Relaxed crystal structures

CaOs4B4 (P42/n), relaxed in PBE:
{"group": "P4_2/n", "origin": 2, "cell": {"a": 7.54, "c": 4.04}, "sites": [["Ca", "2b", 0.25, 0.25, 0.75], ["Os", "8g", 0.6053, 0.1396, 0.1326], ["B", "8g", 0.5357, 0.4151, 0.1355]]}

CaMo2B6 (P6/mmm), relaxed in PBE:
{"group": "P6/mmm", "cell": {"a": 3.087, "c": 10.535}, "sites": [["Ca", "1a", 0, 0, 0], ["Mo", "2e", 0, 0, 0.3526], ["B", "4h", "1/3", "2/3", 0.1938], ["B", "2d", "1/3", "2/3", 0.5]]}

CaTa2B6 (P6/mmm), relaxed in PBE:
{"group": "P6/mmm", "cell": {"a": 5.415, "c": 3.453}, "sites": [["Ca", "1a", 0, 0, 0], ["Ta", "2c", "1/3", "2/3", 0], ["B", "6k", 0.3373, 0, 0.5]]}

CaMo2B6 (P6/mmm), relaxed in PBE:
{"group": "P6/mmm", "cell": {"a": 5.347, "c": 3.428}, "sites": [["Ca", "1a", 0, 0, 0], ["Mo", "2c", "1/3", "2/3", 0], ["B", "6k", 0.3386, 0, 0.5]]}

CaNb2B6 (P6/mmm), relaxed in PBE:
{"group": "P6/mmm", "cell": {"a": 5.427, "c": 3.471}, "sites": [["Ca", "1a", 0, 0, 0], ["Nb", "2c", "1/3", "2/3", 0], ["B", "6k", 0.3378, 0, 0.5]]}
